Relaxed structures from a DFT study of these cases:
- an O vacancy with added H near the interface of orthorhombic Hf0.5Zr0.5O2(100) on amorphous SiO2
- an O vacancy near the interface of orthorhombic Hf0.5Zr0.5O2(100) on amorphous SiO2

They can include metastable forms and reference structures, such as a clean host or a free molecule. Learned potentials proposed many of the starting structures, and made any amorphous part.

A periodic cell (HHf25O173Si37Zr25, net moment 1 μB), relaxed in HSE06:
261
Lattice="11.3069 0 0 0.0483 11.343 0 0 0 25.8547" pbc="T T T"
O 9.687 7.965 0.017
O 2.878 5.99 0.146
O 11.204 10.239 0.06
O 6.743 1.046 0.162
O 4.948 7.644 0.248
O 9.31 1.852 0.257
O 0.348 6.769 0.313
O 7.264 8.839 0.27
O 4.908 4.13 0.399
O 2.453 10.918 0.389
Zr 9.11 4.103 0.947
Zr 2.41 1.822 0.963
Hf 1.095 4.963 0.959
Hf 3.554 9.289 1.079
Zr 11.287 8.575 1.209
Zr 4.639 5.828 1.298
Zr 6.829 10.685 1.293
Hf 10.455 0.588 1.443
Hf 5.913 2.768 1.353
Hf 8.221 7.383 1.407
O 4.239 1.61 1.793
O 10.904 3.697 1.844
O 8.785 10.734 1.759
O 6.58 6.198 1.873
O 1.851 8.449 1.895
O 7.679 3.317 2.421
O 2.008 3.394 2.441
O 5.314 10.083 2.421
O 0.92 1.081 2.473
O 3.184 5.577 2.646
O 8.876 5.6 2.591
O 9.896 7.92 2.567
O 6.471 1.015 2.741
O 4.142 7.914 2.68
O 11.021 10.219 2.702
O 0.692 6.146 2.937
O 5.283 4.043 2.992
O 7.481 8.678 2.971
O 3.007 10.74 3.044
O 9.782 1.622 3.102
Zr 4.589 0.504 3.626
Zr 0.246 2.839 3.62
Zr 2.407 7.319 3.624
Zr 7.047 5.111 3.651
Zr 9.257 9.684 3.735
Hf 7.944 1.802 4.022
Hf 3.42 4.073 4.012
Hf 10.292 6.292 4.023
Hf 5.643 8.587 3.978
Hf 1.247 10.874 3.998
O 3.501 1.987 4.472
O 10.333 4.237 4.521
O 5.828 6.529 4.479
O 1.257 8.791 4.517
O 8.098 11.097 4.535
O 5.056 10.34 5.038
O 0.502 1.28 5.05
O 7.295 3.551 5.051
O 2.753 5.81 5.114
O 9.568 8.087 5.064
O 1.67 3.551 5.214
O 8.465 5.819 5.23
O 6.186 1.286 5.329
O 3.954 8.073 5.29
O 10.715 10.368 5.287
O 4.686 4.262 5.703
O 0.181 6.53 5.716
O 6.967 8.822 5.676
O 2.462 11.088 5.732
O 9.168 2.016 5.755
Zr 2.294 1.804 6.287
Zr 9.101 4.075 6.297
Zr 4.569 6.337 6.286
Zr 0.073 8.626 6.287
Zr 6.84 10.882 6.296
Hf 10.355 0.621 6.63
Hf 8.12 7.428 6.602
Hf 3.626 9.674 6.635
Hf 5.851 2.872 6.65
Hf 1.358 5.132 6.651
O 6.415 6.261 7.123
O 1.911 8.54 7.145
O 4.123 1.752 7.183
O 10.936 3.987 7.164
O 8.67 10.826 7.185
O 0.816 1.143 7.643
O 7.616 3.44 7.71
O 3.137 5.662 7.684
O 9.89 7.96 7.653
O 5.384 10.233 7.655
O 1.988 3.394 7.885
O 8.768 5.698 7.851
O 4.246 7.984 7.906
O 11.041 10.225 7.856
O 6.497 1.156 7.959
O 0.752 6.27 8.35
O 7.51 8.571 8.339
O 9.752 1.751 8.41
O 5.251 3.98 8.399
O 3.036 10.828 8.392
Zr 0.172 2.868 8.926
Zr 6.936 5.237 8.913
Zr 2.484 7.426 8.904
Zr 9.228 9.731 8.894
Zr 4.711 0.648 8.957
Hf 10.21 6.405 9.202
Hf 1.2 10.866 9.227
Hf 7.903 1.935 9.326
Hf 3.434 4.049 9.304
Hf 5.692 8.697 9.299
O 5.68 6.608 9.711
O 1.234 8.787 9.693
O 10.293 4.35 9.803
O 3.509 1.999 9.956
O 8.278 11.276 9.97
O 0.574 1.249 10.223
O 9.607 8.139 10.242
O 5.143 10.464 10.234
O 2.74 5.809 10.251
O 7.279 3.731 10.394
O 8.407 5.983 10.415
O 10.699 10.365 10.388
O 1.565 3.564 10.474
O 6.162 1.462 10.595
O 3.879 8.201 10.622
O 6.993 8.943 10.958
O 9.079 2.219 11.086
O 4.633 4.302 11.057
O 0.036 6.511 11.068
O 2.268 10.904 11.169
Zr 9.038 4.286 11.483
Zr 4.449 6.4 11.473
Zr 0.112 8.657 11.452
Zr 2.196 1.664 11.571
Hf 9.854 0.412 11.668
Zr 6.679 10.969 11.656
Hf 1.233 5.074 11.804
Hf 8.223 7.579 11.859
Hf 5.943 3.067 12.096
O 6.391 6.356 12.174
Hf 3.307 9.565 12.337
O 1.755 8.359 12.39
O 10.867 3.888 12.461
O 8.383 11.028 12.59
O 2.802 5.998 12.783
O 9.877 8.299 12.889
O 3.488 1.026 12.992
O 2.173 3.401 12.977
O 8.836 5.831 13.003
O 10.957 10.489 12.986
O 6.092 1.269 13.101
Si 11.172 2.355 13.08
O 5.15 10.401 13.095
O 7.536 3.815 13.204
O 4.609 7.647 13.275
O 4.709 3.511 13.61
Si 6.118 7.189 13.607
O 7.284 8.255 13.562
Si 4.807 0.527 13.792
O 0.738 5.834 13.926
Si 10.319 9.409 14.022
Si 7.871 5.149 14.143
Si 3.231 3.545 14.231
O 2.732 9.902 14.248
Si 2.317 6.188 14.345
H 0.138 5.395 14.535
O 6.542 5.98 14.64
O 0.026 2.588 14.672
O 0.278 8.817 14.828
O 2.971 4.928 15.073
O 9.175 9.666 15.137
Si 1.842 9.004 15.226
O 2.448 7.483 15.25
O 4.796 0.716 15.413
O 2.93 2.429 15.378
O 8.769 4.993 15.482
O 0.348 0.298 15.996
Si 11.159 1.827 16.07
Si 4.119 1.905 16.327
O 9.578 1.773 16.429
O 9.484 7.387 16.441
O 5.108 3.185 16.549
Si 9.177 8.98 16.616
Si 9.41 5.806 16.744
O 1.733 9.58 16.757
O 10.847 5.095 17.018
O 0.624 2.724 17.178
Si 0.491 10.531 17.185
O 7.533 3.056 17.376
O 7.747 9.162 17.401
O 10.4 9.707 17.408
O 3.643 1.477 17.83
Si 8.811 2.193 17.783
Si 6.073 3.568 17.782
Si 11.167 3.853 18.044
O 8.658 5.575 18.132
O 6.13 5.143 18.189
O 0.675 0.066 18.531
O 8.349 0.88 18.584
O 9.838 3.12 18.635
Si 7.062 8.929 18.878
Si 7.36 5.823 19.032
O 5.572 2.714 19.058
O 5.451 9.031 19.173
Si 4.224 1.86 19.314
O 0.739 4.348 19.279
O 7.343 7.402 19.285
O 1.311 6.893 19.677
O 7.744 10.01 19.864
Si 8.488 0.066 19.966
O 0.639 9.377 19.992
Si 0.304 10.936 20.019
O 4.615 0.513 20.09
O 10.059 11.113 20.306
O 3.303 2.682 20.381
Si 1.194 5.431 20.358
O 7.488 5.101 20.462
O 3.108 8.691 20.459
Si 1.567 8.223 20.563
Si 4.711 8.785 20.616
O 2.651 5.102 20.935
O 1.019 0.414 21.159
O 7.949 0.989 21.154
O 5.098 4.362 21.235
Si 3.584 3.906 21.439
O 5.238 7.453 21.369
O 0.199 5.514 21.64
Si 4.675 0.17 21.676
Si 6.597 4.638 21.726
O 5.094 9.953 21.672
O 1.012 7.952 22.065
O 7.243 3.285 22.296
O 3.277 0.403 22.395
Si 7.236 1.685 22.391
O 5.74 1.09 22.466
Si 1.706 0.63 22.587
Si 0.444 6.619 22.813
O 6.509 5.781 22.869
Si 5.48 7.032 22.915
O 3.364 3.652 23.03
O 1.398 2.106 23.174
O 4.098 6.693 23.66
O 10.4 6.738 23.684
O 1.241 10.899 23.696
O 8.059 1.369 23.757
O 1.623 6.243 23.833
O 6.175 8.232 23.771
Si 2.508 2.836 24.145
Si 2.831 6.947 24.667
O 3.311 1.732 24.987
O 2.672 8.469 25.181
Si 7.929 1.877 25.265
Si 10.195 6.426 25.279
Si 5.88 8.675 25.277
Si 1.145 11.078 25.282
O 1.865 3.567 25.499
O 10.685 4.785 25.539
O 7.451 3.379 25.636
O 5.21 10.096 25.665
O 0.591 1.2 25.8
O 8.647 5.88 25.834

A periodic cell (HHf25O173Si37Zr25, charge -1), relaxed in HSE06:
261
Lattice="11.3069 0 0 0.0483 11.343 0 0 0 25.8547" pbc="T T T"
O 9.699 7.975 0.024
O 11.215 10.244 0.062
O 6.756 1.05 0.16
O 2.895 5.995 0.166
O 9.323 1.861 0.255
O 0.36 6.78 0.324
O 4.963 7.643 0.251
O 7.276 8.846 0.263
O 4.924 4.141 0.397
O 2.464 10.921 0.393
Zr 2.415 1.83 0.974
Zr 9.119 4.114 0.953
Hf 1.105 4.972 0.973
Hf 3.567 9.295 1.089
Zr 11.296 8.585 1.222
Zr 4.654 5.831 1.317
Zr 6.839 10.69 1.298
Hf 10.461 0.597 1.449
Hf 5.921 2.776 1.355
Hf 8.23 7.393 1.412
O 4.246 1.622 1.792
O 10.912 3.701 1.843
O 8.794 10.745 1.754
O 6.596 6.205 1.873
O 1.862 8.457 1.894
O 7.686 3.324 2.419
O 2.013 3.403 2.44
O 5.318 10.089 2.418
O 0.929 1.089 2.473
O 8.888 5.607 2.587
O 9.902 7.928 2.572
O 6.476 1.022 2.739
O 3.188 5.583 2.654
O 4.15 7.917 2.676
O 11.025 10.23 2.704
O 0.698 6.151 2.934
O 5.288 4.058 2.985
O 7.485 8.695 2.96
O 3.014 10.747 3.042
O 9.787 1.631 3.099
Zr 4.595 0.513 3.633
Zr 0.251 2.848 3.629
Zr 2.418 7.328 3.635
Zr 7.058 5.119 3.659
Zr 9.265 9.693 3.746
Hf 7.947 1.81 4.029
Hf 3.426 4.08 4.023
Hf 10.3 6.3 4.03
Hf 5.65 8.596 3.982
Hf 1.255 10.882 4.005
O 3.507 1.996 4.467
O 10.34 4.244 4.518
O 5.835 6.538 4.47
O 1.258 8.799 4.508
O 8.1 11.105 4.529
O 0.506 1.288 5.048
O 7.296 3.56 5.048
O 5.06 10.349 5.037
O 2.756 5.819 5.116
O 9.569 8.095 5.062
O 1.676 3.557 5.215
O 8.475 5.825 5.224
O 6.19 1.294 5.328
O 3.954 8.082 5.277
O 10.723 10.375 5.29
O 9.174 2.025 5.745
O 4.689 4.27 5.7
O 0.192 6.542 5.708
O 6.97 8.829 5.666
O 2.469 11.098 5.727
Zr 2.292 1.813 6.3
Zr 9.102 4.081 6.309
Zr 4.57 6.349 6.295
Zr 0.076 8.634 6.296
Zr 6.844 10.894 6.306
Hf 10.358 0.634 6.643
Hf 8.12 7.434 6.607
Hf 3.63 9.685 6.638
Hf 5.845 2.88 6.665
Hf 1.361 5.142 6.661
O 6.418 6.257 7.109
O 1.917 8.556 7.134
O 4.121 1.751 7.181
O 10.939 4.002 7.161
O 8.675 10.835 7.173
O 0.825 1.149 7.64
O 9.894 7.963 7.642
O 7.613 3.446 7.705
O 3.14 5.673 7.682
O 5.389 10.242 7.655
O 8.761 5.703 7.843
O 1.987 3.406 7.893
O 4.257 7.988 7.88
O 11.034 10.236 7.865
O 6.496 1.166 7.958
O 0.755 6.281 8.335
O 7.513 8.581 8.319
O 9.755 1.772 8.384
O 5.236 3.975 8.404
O 3.042 10.829 8.389
Zr 0.177 2.888 8.95
Zr 6.929 5.239 8.924
Zr 2.501 7.426 8.906
Zr 9.225 9.74 8.908
Zr 4.711 0.664 8.976
Hf 10.213 6.407 9.195
Hf 1.209 10.855 9.233
Hf 7.916 1.943 9.329
Hf 5.692 8.71 9.295
Hf 3.413 4.048 9.351
O 5.689 6.621 9.684
O 1.228 8.78 9.668
O 10.279 4.361 9.79
O 8.289 11.292 9.935
O 3.494 1.992 9.975
O 0.546 1.236 10.201
O 9.606 8.142 10.223
O 5.145 10.478 10.237
O 2.742 5.827 10.251
O 7.29 3.732 10.396
O 8.405 5.994 10.408
O 10.705 10.348 10.416
O 1.548 3.56 10.506
O 6.171 1.473 10.593
O 3.885 8.219 10.573
O 7.008 8.961 10.926
O 4.652 4.315 11.048
O 11.333 6.526 11.036
O 9.13 2.228 11.053
O 2.242 10.898 11.159
Zr 0.139 8.624 11.444
Zr 9.04 4.3 11.489
Zr 4.434 6.425 11.471
Zr 2.127 1.667 11.591
Hf 9.934 0.451 11.676
Zr 6.704 10.982 11.652
Hf 8.237 7.601 11.847
Hf 1.205 5.14 11.933
Hf 5.927 3.084 12.108
O 6.383 6.402 12.154
O 1.802 8.337 12.348
Hf 3.33 9.584 12.351
O 10.824 3.884 12.481
O 8.421 11.024 12.531
O 2.942 5.915 12.813
O 9.885 8.365 12.864
O 3.481 0.978 12.967
O 2.128 3.341 12.996
O 8.818 5.87 12.991
O 10.977 10.571 13.048
O 6.104 1.283 13.097
O 5.185 10.411 13.095
Si 11.195 2.406 13.163
O 7.508 3.859 13.2
O 4.622 7.751 13.213
H 9.771 1.758 13.313
O 7.295 8.304 13.536
O 4.663 3.474 13.609
Si 6.114 7.254 13.574
Si 4.816 0.537 13.776
O 0.75 5.841 13.792
Si 10.336 9.445 14.024
Si 7.856 5.196 14.135
O 2.736 9.883 14.246
Si 3.186 3.534 14.251
Si 2.227 6.137 14.324
O 6.527 6.044 14.616
O 0.157 2.586 14.742
O 0.287 8.822 14.815
O 2.904 4.891 15.098
O 2.458 7.446 15.22
Si 1.856 8.954 15.211
O 9.194 9.675 15.152
O 4.819 0.712 15.401
O 2.932 2.393 15.391
O 8.729 5.008 15.482
O 0.388 0.286 16.036
Si 11.219 1.822 16.116
Si 4.138 1.892 16.32
O 9.624 1.776 16.444
O 9.524 7.383 16.435
O 5.12 3.179 16.544
Si 9.213 8.969 16.619
Si 9.443 5.796 16.715
O 1.759 9.529 16.751
O 10.848 5.058 17.043
Si 0.536 10.494 17.191
O 0.65 2.688 17.27
O 7.55 3.054 17.357
O 7.781 9.148 17.412
O 10.433 9.693 17.424
O 3.68 1.46 17.831
Si 8.825 2.191 17.778
Si 6.091 3.567 17.767
Si 11.165 3.841 18.078
O 8.671 5.594 18.11
O 6.144 5.141 18.178
O 0.761 -0.001 18.55
O 8.329 0.88 18.57
O 9.829 3.108 18.666
Si 7.091 8.925 18.883
Si 7.38 5.822 19.013
O 5.597 2.72 19.054
O 5.478 9.048 19.181
Si 4.253 1.861 19.309
O 0.724 4.35 19.319
O 7.343 7.396 19.302
O 1.332 6.899 19.703
O 7.786 10.002 19.871
Si 8.5 0.076 19.954
Si 0.326 10.928 20.031
O 4.645 0.521 20.099
O 0.596 9.357 20.077
O 10.084 11.175 20.274
O 3.326 2.682 20.377
O 7.505 5.092 20.444
Si 1.202 5.435 20.378
O 3.116 8.731 20.443
Si 1.586 8.228 20.59
Si 4.721 8.802 20.614
O 2.661 5.097 20.949
O 1.038 0.414 21.168
O 7.954 0.984 21.153
O 5.112 4.366 21.232
Si 3.6 3.902 21.44
O 5.222 7.462 21.372
Si 4.694 0.179 21.684
Si 6.614 4.643 21.71
O 0.213 5.524 21.664
O 5.11 9.962 21.68
O 1.088 7.938 22.108
O 7.259 3.292 22.289
O 3.294 0.409 22.401
Si 7.252 1.692 22.39
O 5.755 1.099 22.479
Si 1.723 0.636 22.595
O 6.528 5.793 22.848
Si 0.477 6.617 22.841
Si 5.486 7.034 22.913
O 3.386 3.644 23.031
O 1.413 2.113 23.178
O 4.114 6.678 23.667
O 10.426 6.759 23.697
O 1.256 10.905 23.702
O 8.077 1.38 23.756
O 6.178 8.234 23.77
O 1.643 6.215 23.865
Si 2.523 2.841 24.153
Si 2.852 6.941 24.683
O 3.321 1.734 24.993
O 2.693 8.467 25.179
Si 7.941 1.885 25.267
Si 10.21 6.438 25.29
Si 5.889 8.677 25.279
Si 1.156 11.084 25.289
O 1.879 3.574 25.503
O 10.698 4.797 25.545
O 7.463 3.387 25.633
O 5.218 10.098 25.664
O 0.601 1.206 25.802
O 8.659 5.89 25.833

A periodic cell (HHf25O173Si37Zr25, charge +2, net moment 1 μB), relaxed in HSE06:
261
Lattice="11.3069 0 0 0.0483 11.343 0 0 0 25.8547" pbc="T T T"
O 9.677 7.985 0.012
O 11.19 10.264 0.059
O 6.734 1.074 0.174
O 2.866 6.001 0.158
O 4.945 7.658 0.246
O 9.303 1.896 0.298
O 0.328 6.778 0.323
O 7.258 8.855 0.272
O 4.89 4.138 0.412
O 2.441 10.921 0.387
Zr 9.104 4.127 0.947
Hf 1.083 4.965 0.915
Zr 2.41 1.834 0.95
Hf 3.546 9.28 1.026
Zr 11.277 8.596 1.195
Zr 4.636 5.844 1.288
Zr 6.817 10.702 1.275
Hf 10.456 0.606 1.435
Hf 5.914 2.789 1.357
Hf 8.217 7.405 1.403
O 4.233 1.636 1.804
O 8.776 10.755 1.764
O 10.898 3.74 1.859
O 6.573 6.217 1.881
O 1.844 8.478 1.893
O 7.677 3.349 2.436
O 2.009 3.426 2.447
O 5.315 10.124 2.428
O 0.912 1.114 2.474
O 8.872 5.629 2.61
O 9.889 7.95 2.564
O 6.475 1.049 2.744
O 3.204 5.616 2.664
O 4.14 7.955 2.677
O 11.021 10.243 2.7
O 5.283 4.062 3.013
O 0.695 6.188 2.961
O 7.472 8.697 2.983
O 9.785 1.647 3.114
O 3.003 10.789 3.071
Zr 4.588 0.539 3.61
Zr 0.246 2.872 3.606
Zr 7.038 5.141 3.644
Zr 2.398 7.351 3.602
Zr 9.242 9.719 3.709
Hf 7.944 1.836 4.007
Hf 3.416 4.107 4.007
Hf 10.291 6.328 4.015
Hf 5.63 8.622 3.967
Hf 1.244 10.909 3.986
O 3.503 2.02 4.497
O 10.344 4.274 4.548
O 5.829 6.566 4.499
O 1.256 8.826 4.531
O 8.084 11.13 4.536
O 0.507 1.314 5.055
O 7.298 3.586 5.065
O 2.747 5.847 5.121
O 9.562 8.124 5.061
O 5.051 10.377 5.059
O 1.667 3.587 5.238
O 8.458 5.855 5.249
O 6.173 1.328 5.332
O 3.951 8.111 5.307
O 10.702 10.408 5.276
O 4.681 4.299 5.724
O 0.17 6.572 5.742
O 6.953 8.86 5.695
O 9.169 2.06 5.763
O 2.457 11.123 5.753
Zr 2.315 1.835 6.266
Zr 9.103 4.115 6.282
Zr 4.568 6.365 6.27
Zr 0.058 8.668 6.254
Zr 6.834 10.924 6.274
Hf 10.36 0.659 6.59
Hf 5.871 2.912 6.639
Hf 1.361 5.177 6.641
Hf 8.099 7.462 6.583
Hf 3.642 9.715 6.627
O 4.119 1.824 7.241
O 10.923 4.047 7.224
O 6.409 6.287 7.157
O 1.901 8.607 7.167
O 8.662 10.884 7.155
O 0.814 1.193 7.641
O 9.861 8.018 7.642
O 7.63 3.482 7.723
O 3.132 5.71 7.68
O 5.397 10.282 7.71
O 11.016 10.268 7.846
O 1.987 3.439 7.914
O 8.777 5.733 7.884
O 4.243 8.041 7.94
O 6.496 1.222 7.951
O 9.77 1.807 8.425
O 5.29 4.02 8.43
O 0.753 6.346 8.375
O 7.483 8.591 8.367
O 3.044 10.879 8.387
Zr 0.185 2.913 8.904
Zr 6.944 5.283 8.919
Zr 2.463 7.502 8.863
Zr 9.16 9.809 8.867
Zr 4.733 0.661 8.954
Hf 1.189 10.933 9.135
Hf 10.179 6.557 9.171
Hf 7.918 1.95 9.297
Hf 3.482 4.032 9.28
Hf 5.679 8.732 9.342
O 1.233 8.886 9.727
O 5.688 6.657 9.773
O 8.099 11.267 9.848
O 3.553 1.982 10.01
O 10.603 4.537 9.999
O 0.564 1.303 10.215
O 2.762 5.831 10.199
O 9.563 8.259 10.238
O 7.365 3.746 10.405
O 8.476 5.997 10.424
O 5.026 10.499 10.37
O 10.644 10.509 10.386
O 1.679 3.505 10.515
O 6.209 1.507 10.604
O 3.876 8.225 10.68
O 0.053 6.808 11.009
O 6.967 8.977 11.02
O 9.264 2.287 11.088
O 4.641 4.316 11.083
O 2.197 10.991 11.067
Hf 1.11 5.228 11.374
Zr 0.045 8.85 11.432
Zr 9.095 4.312 11.512
Zr 4.417 6.372 11.521
Zr 2.181 1.653 11.56
Hf 10.184 0.597 11.738
Zr 6.822 11.01 11.658
Hf 8.158 7.559 11.873
Hf 6.012 3.043 12.044
Hf 3.465 9.793 12.1
O 6.394 6.235 12.172
O 1.858 8.566 12.379
O 8.551 11.251 12.486
H 0.418 1.459 12.588
O 11.02 4.161 12.566
O 2.387 5.934 12.778
O 9.793 8.344 12.83
O 3.488 0.752 12.911
O 8.855 5.802 13.009
O 10.981 10.445 13.017
O 6.125 1.222 13.077
O 5.24 10.312 13.142
O 7.633 3.729 13.195
O 1.98 3.242 13.331
O 4.566 7.299 13.387
O 4.61 3.209 13.468
O 7.22 8.11 13.605
Si 6.116 6.972 13.663
Si 4.862 0.46 13.777
Si 0.482 3.755 13.932
Si 10.249 9.37 14.024
O 2.586 9.707 14.023
Si 7.97 5.045 14.176
Si 3.33 3.448 14.354
Si 2.239 5.957 14.43
O 11.05 2.589 14.699
O 0.822 5.145 14.68
O 6.598 5.779 14.67
O 0.188 8.652 14.746
O 3.364 4.938 14.96
Si 1.745 8.838 15.125
O 9.13 9.646 15.141
O 2.316 7.33 15.216
O 4.778 0.658 15.388
O 2.936 2.388 15.501
O 8.909 4.922 15.476
O 0.334 0.307 15.947
Si 11.046 1.791 16.12
Si 4.156 1.806 16.396
O 9.485 7.364 16.436
O 9.499 1.635 16.53
O 5.124 3.107 16.544
Si 9.178 8.953 16.636
O 1.741 9.559 16.578
Si 9.447 5.785 16.772
Si 0.53 10.51 17.114
O 0.544 2.702 17.183
O 10.847 5.104 17.198
O 10.447 9.684 17.348
O 7.527 3.082 17.367
O 7.774 9.152 17.446
Si 6.059 3.561 17.79
O 3.701 1.363 17.882
Si 8.734 2.16 17.854
Si 11.128 3.806 18.136
O 8.575 5.559 18.082
O 6.066 5.134 18.19
O 0.864 11.318 18.472
O 8.163 0.901 18.663
O 9.792 3.06 18.692
Si 7.074 8.91 18.923
Si 7.314 5.803 19.027
O 5.577 2.7 19.062
O 5.464 9.041 19.206
O 7.319 7.374 19.308
Si 4.264 1.813 19.363
O 0.737 4.226 19.368
O 1.279 6.827 19.677
O 7.794 9.957 19.919
Si 8.49 0.04 19.989
O 0.602 9.319 19.98
Si 0.351 10.895 19.957
O 10.106 11.177 20.114
O 4.698 0.493 20.151
O 3.308 2.639 20.39
O 7.472 5.054 20.44
Si 1.185 5.374 20.387
O 3.092 8.645 20.413
Si 1.55 8.172 20.541
Si 4.689 8.753 20.624
O 2.655 5.074 20.946
O 1.046 0.352 21.129
O 5.098 4.32 21.234
O 8.039 0.893 21.258
Si 3.585 3.875 21.439
O 5.218 7.414 21.369
Si 4.698 0.129 21.733
Si 6.599 4.593 21.717
O 0.196 5.474 21.672
O 5.037 9.897 21.72
O 1.027 7.918 22.058
O 7.242 3.234 22.278
O 3.289 0.42 22.412
Si 7.27 1.638 22.428
O 5.79 1.005 22.535
Si 1.709 0.609 22.564
Si 0.439 6.603 22.816
O 6.51 5.741 22.86
Si 5.484 6.995 22.909
O 3.365 3.632 23.032
O 1.386 2.086 23.153
O 4.104 6.667 23.674
O 10.394 6.753 23.684
O 1.238 10.893 23.689
O 8.101 1.38 23.8
O 6.187 8.194 23.769
O 1.609 6.226 23.853
Si 2.49 2.82 24.124
Si 2.828 6.933 24.657
O 3.293 1.728 24.99
O 2.668 8.46 25.169
Si 7.931 1.904 25.288
Si 10.182 6.444 25.272
Si 5.886 8.674 25.259
Si 1.135 11.092 25.269
O 1.849 3.566 25.481
O 10.669 4.795 25.528
O 5.211 10.098 25.647
O 7.44 3.405 25.654
O 0.585 1.213 25.799
O 8.638 5.901 25.844
